Relaxed structures from a DFT study of an O vacancy near the interface of amorphous Al2O3 on amorphous In3GaZn2O8

They can include metastable forms and reference structures, such as a clean host or a free molecule. Learned potentials proposed many of the starting structures, and made any amorphous part.

A periodic cell (Al52Ga10In30O157Zn20, charge +2), relaxed in HSE06:
269
Lattice="11 0 0 0 11 0 0 0 26.1985" pbc="T T T"
O 0.418 10.106 0.21
O 7.644 9.341 0.282
In 8.34 3.404 0.377
In 2.629 3.741 0.52
O 5.657 7.116 0.641
Zn 6.88 0.053 0.725
Zn 3.572 0.429 0.718
Ga 5.834 5.23 1.04
O 6.064 3.037 1.14
O 9.478 4.988 1.068
In 3.638 7.546 1.177
O 1.469 7.761 1.192
In 9.472 9.044 1.155
In 0.276 6.033 1.325
O 3.944 5.237 1.408
Zn 0.008 2.623 1.598
O 3.359 9.76 1.701
O 3.361 2.112 1.867
O 9.162 2.261 1.911
Zn 1.447 9.824 1.9
O 1.169 4.093 2.25
O 0.862 0.979 2.511
O 9.67 7.353 2.479
O 6.002 10.842 2.475
In 5.554 1.863 2.741
O 6.763 5.516 2.66
Zn 8.69 5.527 2.76
O 9.025 10.328 2.772
Zn 3.943 4.676 3.223
O 4.363 7.544 3.245
Ga 2.348 1.725 3.41
Ga 10.504 0.153 3.483
In 4.216 9.67 3.613
O 0.985 6.636 3.684
O 0.55 9.573 3.658
Zn 8.88 2.508 3.778
Ga 10.67 7.894 3.908
O 4.908 3.3 3.987
O 7.158 1.646 4.219
O 9.605 4.384 4.239
O 3.376 0.493 4.267
In 0.792 4.619 4.287
In 6.259 6.712 4.34
In 7.371 10.354 4.263
Zn 2.839 7.087 4.551
O 2.967 5.197 4.738
O 7.689 8.177 4.682
O 10.066 1.263 4.834
O 1.728 2.732 4.836
O 5.499 10.013 5.193
O 2.974 8.816 5.384
In 6.266 3.074 5.536
O 7.054 5.025 5.614
O 10.506 8.212 5.702
Zn 1.21 9.459 5.676
Zn 4.392 0.557 5.946
O 5.077 6.824 6.059
In 9.154 4.434 6.313
O 8.098 10.454 6.313
Zn 0.984 1.756 6.358
O 0.767 5.023 6.385
O 4.548 2.404 6.531
In 2.803 4.096 6.465
In 8.568 8.356 6.658
O 7.917 2.706 6.794
In 9.351 0.978 6.858
In 4.659 8.652 6.858
O 0.515 10.861 6.9
Zn 0.242 6.752 6.98
O 10.44 2.771 7.2
Zn 5.87 5.505 7.231
O 9.275 6.3 7.309
O 4.657 10.604 7.688
O 2.088 2.618 7.799
O 1.368 8.039 7.805
O 6.84 8.573 7.861
O 4.123 4.688 7.99
Ga 0.527 9.642 8.319
In 6.739 10.74 8.365
In 4.067 2.344 8.597
O 6.901 4.848 8.707
O 9.823 9.038 8.671
O 8.54 0.733 8.839
In 7.714 2.863 8.908
O 4.232 8.09 8.93
O 6.004 1.693 9.061
In 0.377 3.19 9.05
Zn 8.557 5.799 9.068
O 9.439 4.077 9.61
Zn 1.868 7.706 9.671
In 6.281 7.95 9.768
O 1.639 9.769 9.806
In 3.911 10.008 9.794
In 4.12 5.304 9.943
O 3.395 0.959 9.957
O 10.981 1.388 10.012
O 1.756 4.109 10.313
Ga 9.817 8.236 10.342
O 6.057 9.974 10.309
O 8.239 7.234 10.378
Zn 1.608 0.592 10.553
O 4.394 3.336 10.606
O 0.168 7.045 10.633
O 5.581 6.383 10.938
In 9.345 0.636 10.982
Zn 5.787 1.908 11.023
O 2.831 6.637 10.953
O 7.864 2.154 11.069
Ga 2.804 3.093 11.574
O 9.699 9.643 11.593
In 8.951 3.775 11.656
In 1.179 5.6 11.861
O 3.745 9.482 11.998
O 2.026 1.571 12.201
Zn 7.571 6.801 12.243
In 4.331 7.386 12.297
O 10.78 4 12.381
Zn 5.61 10.205 12.601
O 5.409 1.133 12.685
O 7.683 4.935 12.69
O 2.881 4.477 12.764
O 6.197 8.248 12.764
O 10.02 1.119 13.092
Ga 9.933 9.081 13.37
Ga 0.793 1.416 13.518
O 8.713 7.715 13.576
In 2.501 9.441 13.671
O 0.622 8.441 13.781
O 0.727 5.741 13.974
O 3.352 7.491 14.043
Al 10.875 4.244 14.119
Ga 5.914 2.002 14.188
O 5.622 3.839 14.259
Al 7.436 4.28 14.32
O 7.721 2.466 14.386
Zn 3.823 4.516 14.375
O 1.445 0.018 14.519
O 0.839 2.876 14.645
O 6.33 10.395 14.619
In 7.083 8.466 14.674
O 9.354 4.546 14.929
O 9.466 10.005 14.918
Al 0.696 7.127 14.983
In 9.097 1.093 15.155
O 7.228 5.721 15.424
O 3.036 9.36 15.742
O 5.24 1.536 15.894
O 10.166 7.265 15.911
Al 3.601 7.609 15.896
O 4.029 5.755 15.956
Al 8.948 5.956 15.963
O 5.585 7.669 16.01
Al 6.121 0.016 16.249
O 2.988 3.503 16.213
O 1.882 6.83 16.218
Al 1.812 10.532 16.26
Al 1.176 2.628 16.406
Al 9.746 8.977 16.367
Al 5.734 5.852 16.47
O 10.338 2.078 16.605
Al 2.355 5.158 16.717
O 8.051 8.504 16.666
O 7.779 0.423 16.754
O 1.993 1.154 16.887
Al 4.534 2.846 16.914
O 0.302 9.71 16.949
O 0.64 4.261 17.044
O 5.728 4.155 17.241
O 5.484 9.843 17.41
Al 9.763 3.53 17.465
O 8.888 5.111 17.515
Al 6.52 8.272 17.534
O 8.035 2.855 17.881
O 3.819 7.75 17.881
O 6.62 6.389 18.011
Al 7.266 4.434 18.132
O 2.586 10.275 18.223
Al 7.902 1.186 18.341
O 4.2 2.01 18.418
Al 4.072 9.404 18.363
O 2.532 5.277 18.463
Al 2.541 1.137 18.703
Al 0.84 9.597 18.682
O 1.418 2.543 18.889
Al 2.702 6.937 18.97
Al 1.112 4.336 19.123
O 6.474 0.577 19.203
O 10.187 3.465 19.247
O 1.331 7.982 19.191
O 6.814 8.532 19.279
O 10.154 9.058 19.278
O 9.329 0.851 19.355
O 0.037 5.716 19.505
O 0.761 0.161 19.608
Al 10.886 1.82 19.593
Al 7.224 6.806 19.717
Al 5.066 1.529 19.932
O 7.508 4.732 19.893
Al 10.678 7.417 19.947
Al 9.432 5.029 20.034
O 8.93 6.799 20.077
O 4.53 9.358 20.158
Al 6.388 9.983 20.324
Al 9.503 10.331 20.272
O 3.372 0.869 20.385
O 3.456 6.762 20.548
O 5.899 2.831 20.934
O 1.864 4.293 20.914
O 5.949 6.39 20.901
O 7.994 10.185 21.09
O 0.434 1.866 21.327
Al 6.13 4.638 21.312
Al 4.837 7.765 21.294
O 5.565 0.355 21.42
Al 0.946 0.148 21.482
Al 3.796 10.483 21.485
Al 2.977 5.475 21.642
O 2.099 9.808 21.592
O 9.778 4.663 21.745
O 0.186 7.39 21.659
O 10.416 10.351 21.77
O 6.184 8.777 21.973
Al 1.412 3.058 22.088
Al 6.47 1.69 22.231
O 4.392 4.554 22.216
Al 1.74 8.114 22.42
Al 0.19 5.719 22.569
O 3.661 8.223 22.61
O 8.16 2.121 22.674
Al 7.617 9.47 22.654
O 7.175 4.739 22.829
O 1.957 6.28 22.817
Al 8.738 3.848 22.913
O 2.81 2.362 22.977
O 0.693 4.01 23.313
O 3.967 10.863 23.328
O 1.003 0.376 23.469
Al 4.186 3.347 23.492
O 9.038 8.82 23.505
Al 10.508 9.952 23.467
O 7.084 10.942 23.631
O 5.623 2.309 23.679
Al 2.637 0.836 23.875
O 0.791 8.757 23.905
O 10.204 5.907 24.031
O 5.098 6.391 24.145
Al 8.39 1.188 24.21
Al 4.19 7.834 24.228
Al 6.623 5.664 24.254
Al 5.418 10.709 24.323
Al 9.382 7.341 24.494
O 9.822 0.248 24.584
O 9.265 3.486 24.575
O 5.456 9.02 24.817
Al 10.965 4.079 24.898
O 7.671 6.994 24.853
O 4.092 3.358 25.271
Al 0.477 0.711 25.366
O 2.907 8.057 25.398
O 2.303 0.818 25.561
Al 5.737 2.513 25.591
O 6.648 4.531 25.624
O 7.501 1.671 25.66
Al 1.111 8.433 25.662
O 5.212 0.675 25.819
O 0.284 2.439 25.848
Al 6.623 8.1 25.787
O 1.148 4.974 25.908
O 10.337 7.779 25.921

A periodic cell (Al52Ga10In30O157Zn20, charge +1, net moment 1 μB), relaxed in HSE06:
269
Lattice="11 0 0 0 11 0 0 0 26.1985" pbc="T T T"
O 7.606 9.459 0.228
O 0.362 10.071 0.213
In 8.279 3.489 0.444
In 2.644 3.81 0.623
Zn 3.568 0.376 0.74
O 5.63 7.221 0.66
Zn 6.962 0.177 0.793
Ga 5.82 5.346 1.047
O 6.048 3.14 1.114
In 3.572 7.567 1.135
In 9.449 9.105 1.058
O 9.358 5.057 1.166
O 1.405 7.746 1.153
O 3.947 5.276 1.439
In 0.162 6.066 1.359
Zn 0.096 2.516 1.601
O 9.239 2.257 1.806
O 3.3 9.742 1.758
O 3.347 2.06 1.89
Zn 1.374 9.724 1.971
O 1.154 4.041 2.245
O 9.569 7.464 2.34
O 0.889 0.868 2.538
O 5.931 10.981 2.524
O 8.88 10.484 2.587
In 5.443 2.039 2.713
O 6.654 5.58 2.745
Zn 8.599 5.711 2.824
O 4.141 7.45 3.195
Ga 10.373 0.151 3.419
Zn 4.115 4.96 3.364
Ga 2.367 1.63 3.455
Zn 8.951 2.713 3.637
O 0.665 6.578 3.625
O 0.263 9.489 3.636
In 4.324 9.577 3.61
O 7.22 1.949 3.973
O 4.811 3.369 4.082
Ga 10.227 7.792 4.06
In 7.328 10.804 4.218
O 3.423 0.382 4.314
O 9.584 4.462 4.265
In 0.78 4.555 4.277
Zn 2.482 7.133 4.275
In 6.441 6.613 4.6
O 10.045 1.383 4.7
O 1.736 2.666 4.844
O 2.871 5.298 4.77
O 8.382 7.398 4.794
O 2.894 8.764 5.263
Zn 1.127 9.526 5.438
In 6.191 2.833 5.619
O 8.65 10.163 5.727
O 6.946 4.882 5.764
O 6.154 0.427 5.939
O 10.749 8.092 5.864
Zn 4.173 0.584 6.09
O 5.222 6.971 6.234
In 9.175 4.4 6.34
Zn 1.011 1.722 6.414
O 0.738 4.904 6.387
In 2.801 4.086 6.466
In 9.276 0.934 6.634
O 4.341 2.504 6.593
O 7.921 2.695 6.815
In 8.794 8.27 6.768
O 0.715 10.781 6.867
Zn 0.396 6.637 7.04
In 3.878 8.266 7.104
O 10.413 2.627 7.208
Zn 5.823 5.425 7.3
O 9.383 6.147 7.509
O 4.243 10.303 7.617
O 1.764 7.867 7.828
O 2.015 2.635 7.85
O 7.128 8.671 7.921
In 6.434 10.714 7.947
O 4.066 4.776 8.088
Ga 0.817 9.521 8.229
O 8.368 0.511 8.476
In 3.957 2.476 8.684
O 10.117 8.964 8.704
O 5.892 1.638 8.916
In 7.665 2.731 8.921
O 6.75 4.78 8.922
In 0.287 3.016 9.112
Zn 8.572 5.554 9.221
O 4.353 7.99 9.177
O 9.342 3.788 9.744
Zn 2.184 7.538 9.791
In 6.507 8.104 9.824
O 1.783 9.652 9.802
In 3.947 10.051 9.842
O 3.339 1.018 10.039
O 10.884 1.143 9.985
In 4.707 5.23 10.047
O 6.074 10.13 10.129
In 9.162 0.118 10.344
Ga 10.076 8.03 10.316
O 1.717 3.795 10.389
O 8.438 7.15 10.361
Zn 1.534 0.451 10.609
O 0.457 6.905 10.621
O 4.529 3.266 10.666
Zn 5.801 1.577 10.916
O 7.869 1.691 10.951
O 3.122 6.356 11.035
O 5.93 6.511 11.118
O 9.778 9.492 11.509
Ga 2.903 2.847 11.555
In 1.337 5.351 11.849
In 9.062 3.031 11.967
O 3.688 9.521 12.002
O 1.989 1.389 12.244
Zn 7.767 6.462 12.152
In 4.424 7.472 12.294
O 10.76 3.991 12.435
O 7.85 4.608 12.645
O 5.284 1.201 12.712
O 6.171 8.522 12.749
O 2.868 4.17 12.826
Zn 5.467 10.312 12.842
O 9.973 1.373 13.243
Ga 9.883 8.967 13.309
O 8.648 7.6 13.499
Ga 0.788 1.45 13.586
O 0.587 8.392 13.731
In 2.427 9.441 13.652
O 0.828 5.688 13.986
O 3.362 7.521 14.011
Ga 5.878 2.032 14.21
Al 10.912 4.232 14.159
O 5.637 3.871 14.284
Al 7.459 4.237 14.322
O 7.697 2.427 14.402
Zn 3.804 4.466 14.389
O 1.34 10.978 14.544
In 7.089 8.505 14.616
O 0.902 2.891 14.718
O 6.345 10.465 14.69
O 9.409 9.948 14.825
Al 0.716 7.097 14.945
O 9.405 4.498 15.046
In 9.117 1.087 15.197
O 7.246 5.708 15.391
O 3.037 9.386 15.712
O 5.248 1.577 15.94
O 4.024 5.776 15.919
O 10.173 7.265 15.853
Al 3.607 7.635 15.86
Al 8.945 5.975 15.969
O 5.595 7.686 15.966
O 1.888 6.876 16.209
Al 6.14 0.07 16.31
O 2.997 3.532 16.268
Al 9.748 8.974 16.307
Al 1.808 10.541 16.254
Al 5.734 5.867 16.427
Al 1.205 2.65 16.481
O 8.058 8.487 16.624
O 10.363 2.079 16.657
Al 2.357 5.198 16.702
O 7.822 0.425 16.786
O 2.035 1.156 16.874
O 0.278 9.729 16.925
Al 4.532 2.881 16.957
O 0.636 4.319 17.027
O 5.719 4.195 17.245
Al 9.768 3.593 17.392
O 5.488 9.855 17.407
O 8.884 5.179 17.549
Al 6.523 8.285 17.504
O 8.033 2.908 17.828
O 3.825 7.766 17.863
O 6.607 6.423 17.983
Al 7.255 4.478 18.124
O 2.583 10.28 18.209
Al 7.914 1.252 18.343
Al 4.071 9.416 18.347
O 4.197 2.048 18.454
O 2.53 5.316 18.45
Al 2.537 1.152 18.705
Al 0.827 9.635 18.661
O 1.422 2.591 18.809
Al 2.692 6.974 18.956
Al 1.094 4.386 19.088
O 6.467 0.639 19.166
O 10.197 3.514 19.183
O 1.319 8.023 19.168
O 6.809 8.565 19.255
O 10.146 9.113 19.266
O 9.33 0.91 19.355
Al 10.885 1.874 19.541
O 0.036 5.775 19.457
O 0.78 0.221 19.554
Al 7.206 6.837 19.703
O 7.489 4.773 19.879
Al 10.658 7.463 19.915
Al 5.07 1.582 19.968
Al 9.425 5.067 19.951
O 8.918 6.836 20.037
O 4.52 9.395 20.138
Al 6.373 10.03 20.287
Al 9.482 10.382 20.252
O 3.341 0.916 20.401
O 3.43 6.804 20.545
O 1.843 4.336 20.904
O 5.931 6.428 20.893
O 5.905 2.869 20.984
O 7.971 10.249 21.058
O 0.45 1.918 21.272
Al 6.138 4.673 21.334
Al 4.823 7.807 21.284
Al 0.958 0.202 21.441
O 5.56 0.405 21.383
Al 3.796 10.523 21.471
O 9.824 4.663 21.631
Al 2.945 5.522 21.646
O 0.151 7.45 21.628
O 2.09 9.844 21.558
O 10.415 10.422 21.726
O 6.162 8.835 21.959
Al 1.38 3.112 22.082
O 4.364 4.61 22.234
Al 6.515 1.703 22.299
Al 1.704 8.165 22.39
Al 0.111 5.767 22.511
O 3.628 8.258 22.591
Al 7.564 9.6 22.643
O 8.172 2.31 22.695
O 1.881 6.316 22.805
O 7.179 4.863 22.852
O 2.767 2.433 23.014
Al 8.822 4.11 22.982
O 0.625 4.049 23.32
O 3.978 10.926 23.293
O 1.001 0.427 23.421
Al 10.466 10.023 23.421
Al 4.157 3.409 23.518
O 8.989 8.925 23.464
O 7.032 0.101 23.555
O 5.592 2.377 23.703
O 9.832 5.895 23.772
Al 2.634 0.864 23.852
O 0.753 8.821 23.865
O 5.022 6.443 24.169
Al 4.152 7.91 24.216
Al 8.552 1.517 24.256
Al 6.575 5.773 24.26
Al 5.416 10.806 24.327
Al 9.277 7.403 24.398
O 9.833 0.329 24.566
O 9.33 3.378 24.616
O 7.583 7.134 24.826
O 5.401 9.106 24.801
Al 0.071 3.851 24.953
O 4.051 3.399 25.306
Al 0.517 0.619 25.356
O 2.85 8.087 25.369
O 2.331 0.641 25.527
Al 5.701 2.536 25.595
O 6.672 4.677 25.648
Al 1.051 8.428 25.622
O 7.487 1.765 25.665
O 10.298 7.755 25.797
Al 6.568 8.219 25.792
O 5.21 0.727 25.852
O 0.425 2.334 25.853
O 1.051 4.943 25.942

A periodic cell (Al52Ga10In30O157Zn20), relaxed in HSE06:
269
Lattice="11 0 0 0 11 0 0 0 26.1985" pbc="T T T"
O 7.583 9.47 0.224
O 0.368 10.058 0.229
In 8.258 3.533 0.392
In 2.6 3.738 0.645
O 5.565 7.196 0.626
Zn 3.645 0.293 0.797
Zn 7.034 0.251 0.788
O 9.299 5.152 1.021
Ga 5.751 5.3 1.03
O 6.005 3.197 1.12
In 3.513 7.498 1.143
In 9.426 9.101 1.066
O 1.357 7.717 1.162
O 3.88 5.224 1.401
In 0.145 6.014 1.415
Zn 0.066 2.436 1.623
O 9.191 2.263 1.715
O 3.337 9.647 1.84
O 3.303 2.029 1.913
Zn 1.39 9.715 1.995
O 1.066 3.994 2.28
O 5.912 0.153 2.367
O 9.489 7.487 2.374
O 0.864 0.804 2.573
O 8.841 10.497 2.559
In 5.363 2.132 2.749
O 6.579 5.651 2.716
Zn 8.509 5.731 2.703
O 4.005 7.198 3.209
Zn 4.065 5.121 3.402
Ga 10.312 0.099 3.473
Ga 2.354 1.536 3.485
Zn 8.861 2.705 3.546
O 0.574 6.516 3.626
O 0.235 9.451 3.634
In 4.464 9.421 3.677
O 7.148 1.951 3.966
O 9.43 4.495 4.038
Ga 10.187 7.756 4.09
O 4.726 3.492 4.159
In 7.169 10.701 4.152
O 3.518 0.348 4.29
In 0.638 4.445 4.318
Zn 2.338 7.1 4.294
In 6.36 6.841 4.513
O 10.018 1.463 4.618
O 1.749 2.584 4.888
O 2.654 5.262 4.851
O 8.436 7.23 4.918
O 2.928 8.686 5.242
Zn 1.171 9.477 5.386
In 6.27 2.884 5.616
O 8.716 10.171 5.572
O 6.823 4.996 5.662
O 10.766 8.111 5.882
Zn 4.284 0.516 6.048
O 6.306 0.505 6.011
In 8.934 4.924 6.072
In 3.065 3.888 6.254
O 0.091 4.862 6.298
O 5.234 7.04 6.262
In 9.117 1.038 6.475
Zn 1.122 1.591 6.514
O 4.482 2.408 6.617
O 8.08 2.951 6.747
In 8.795 8.391 6.785
O 1.111 10.656 6.867
Zn 0.324 6.595 7.05
In 3.858 8.273 7.126
Zn 5.84 5.506 7.296
O 10.557 2.05 7.479
O 9.275 6.412 7.595
O 4.285 10.303 7.617
O 2.095 2.806 7.769
O 1.735 7.771 7.863
O 7.156 8.764 7.987
In 6.41 10.771 8.018
O 4.142 4.746 8.056
Ga 0.892 9.479 8.232
O 8.337 0.567 8.393
In 3.985 2.533 8.706
O 10.15 9.166 8.819
O 5.937 1.725 8.936
In 7.762 2.777 8.852
O 6.791 4.829 8.901
In 0.339 3.006 9.106
Zn 8.601 5.603 9.239
O 4.349 8.02 9.207
O 9.411 3.852 9.703
Zn 2.228 7.518 9.812
O 1.809 9.65 9.835
In 6.533 8.149 9.874
In 3.94 10.093 9.863
O 3.275 1.056 9.988
In 4.775 5.231 10.027
In 9.259 0.081 10.172
O 6.048 10.172 10.186
O 10.866 1.306 10.329
O 1.771 3.778 10.389
O 8.471 7.198 10.405
Ga 10.114 8.07 10.357
O 0.484 6.922 10.636
Zn 1.521 0.45 10.666
O 4.575 3.281 10.7
Zn 5.935 1.664 10.934
O 7.957 1.682 10.883
O 3.168 6.333 11.044
O 5.969 6.517 11.128
O 9.808 9.526 11.536
Ga 2.946 2.832 11.566
In 1.38 5.343 11.846
In 9.194 2.971 11.885
O 3.704 9.535 12.018
Zn 7.831 6.418 12.157
O 2.085 1.361 12.306
In 4.45 7.482 12.293
O 10.822 3.999 12.432
O 7.933 4.554 12.62
O 5.343 1.225 12.698
O 6.197 8.541 12.732
O 2.883 4.155 12.843
Zn 5.508 10.335 12.797
O 10.021 1.423 13.318
Ga 9.901 8.98 13.316
O 8.671 7.598 13.512
Ga 0.84 1.462 13.611
In 2.452 9.453 13.669
O 0.607 8.403 13.752
O 0.852 5.695 13.992
O 3.393 7.53 14.016
Ga 5.9 2.039 14.22
Al 10.944 4.23 14.156
O 5.671 3.883 14.261
Al 7.511 4.218 14.299
Zn 3.839 4.476 14.384
O 7.705 2.42 14.465
In 7.106 8.516 14.605
O 1.358 10.978 14.574
O 0.942 2.907 14.743
O 6.352 10.467 14.69
O 9.421 9.95 14.837
O 9.438 4.498 15.043
Al 0.734 7.1 14.953
In 9.144 1.094 15.22
O 7.273 5.698 15.374
O 3.052 9.382 15.734
O 5.254 1.577 15.944
O 4.046 5.774 15.92
O 10.193 7.264 15.866
Al 3.628 7.634 15.863
Al 8.966 5.971 15.961
O 5.615 7.683 15.96
O 1.91 6.875 16.215
Al 6.155 0.07 16.309
O 3.016 3.534 16.292
Al 9.761 8.973 16.312
Al 1.822 10.539 16.278
Al 5.763 5.861 16.411
Al 1.226 2.656 16.502
O 8.071 8.488 16.627
O 10.389 2.081 16.684
Al 2.379 5.198 16.713
O 7.835 0.42 16.8
O 2.05 1.157 16.896
O 0.285 9.732 16.946
Al 4.547 2.878 16.967
O 0.655 4.323 17.054
O 5.739 4.191 17.239
Al 9.785 3.593 17.405
O 5.497 9.855 17.406
O 8.897 5.176 17.543
Al 6.534 8.284 17.5
O 8.049 2.905 17.842
O 3.841 7.765 17.872
O 6.623 6.42 17.975
Al 7.271 4.476 18.122
O 2.591 10.279 18.226
Al 7.923 1.249 18.355
Al 4.082 9.418 18.351
O 4.21 2.049 18.465
O 2.545 5.321 18.464
Al 2.548 1.156 18.723
Al 0.834 9.642 18.683
O 1.435 2.594 18.832
Al 2.702 6.981 18.964
Al 1.102 4.391 19.094
O 6.474 0.634 19.17
O 10.207 3.517 19.195
O 1.325 8.024 19.174
O 6.811 8.563 19.254
O 10.156 9.12 19.291
O 9.336 0.914 19.373
O 0.04 5.781 19.458
O 0.785 0.226 19.578
Al 10.894 1.877 19.558
Al 7.208 6.835 19.701
O 7.497 4.778 19.877
Al 10.662 7.466 19.922
Al 5.081 1.578 19.976
Al 9.433 5.071 19.958
O 8.921 6.839 20.039
O 4.523 9.397 20.144
Al 6.375 10.025 20.292
Al 9.49 10.389 20.274
O 3.352 0.917 20.409
O 3.427 6.812 20.559
O 1.835 4.344 20.918
O 5.927 6.427 20.885
O 5.915 2.871 20.976
O 7.973 10.241 21.063
O 0.446 1.926 21.294
Al 6.135 4.672 21.33
Al 4.821 7.806 21.302
O 5.569 0.406 21.387
Al 0.957 0.214 21.479
Al 3.793 10.522 21.483
O 9.836 4.663 21.634
O 0.149 7.456 21.635
O 2.081 9.851 21.563
Al 2.94 5.529 21.656
O 10.41 10.438 21.756
O 6.161 8.832 21.962
Al 1.375 3.122 22.101
O 4.356 4.603 22.22
Al 6.514 1.711 22.306
Al 1.698 8.178 22.402
Al 0.106 5.777 22.526
O 3.618 8.282 22.597
O 8.173 2.318 22.696
Al 7.555 9.605 22.651
O 7.18 4.877 22.838
O 1.878 6.327 22.816
O 2.759 2.433 23.025
Al 8.825 4.13 22.988
O 0.63 4.067 23.341
O 3.98 10.936 23.291
Al 10.447 10.013 23.446
O 1.02 0.434 23.453
Al 4.145 3.416 23.518
O 8.972 8.92 23.47
O 7.028 0.105 23.557
O 5.588 2.403 23.689
O 9.798 5.902 23.761
Al 2.654 0.872 23.898
O 0.743 8.824 23.873
O 4.994 6.449 24.106
Al 6.544 5.784 24.239
Al 4.127 7.915 24.227
Al 8.56 1.529 24.258
Al 5.412 10.81 24.335
Al 9.238 7.399 24.414
O 9.835 0.331 24.582
O 9.349 3.367 24.606
O 7.542 7.138 24.833
O 5.375 9.11 24.808
Al 0.082 3.833 24.974
O 4.016 3.389 25.299
Al 0.545 0.593 25.375
O 2.818 8.068 25.376
O 2.363 0.597 25.574
O 7.468 1.796 25.642
Al 5.677 2.557 25.588
O 6.617 4.657 25.596
Al 1.021 8.414 25.638
O 5.185 0.758 25.817
O 10.264 7.776 25.79
Al 6.535 8.227 25.816
O 0.462 2.315 25.865
O 1.04 4.923 25.975
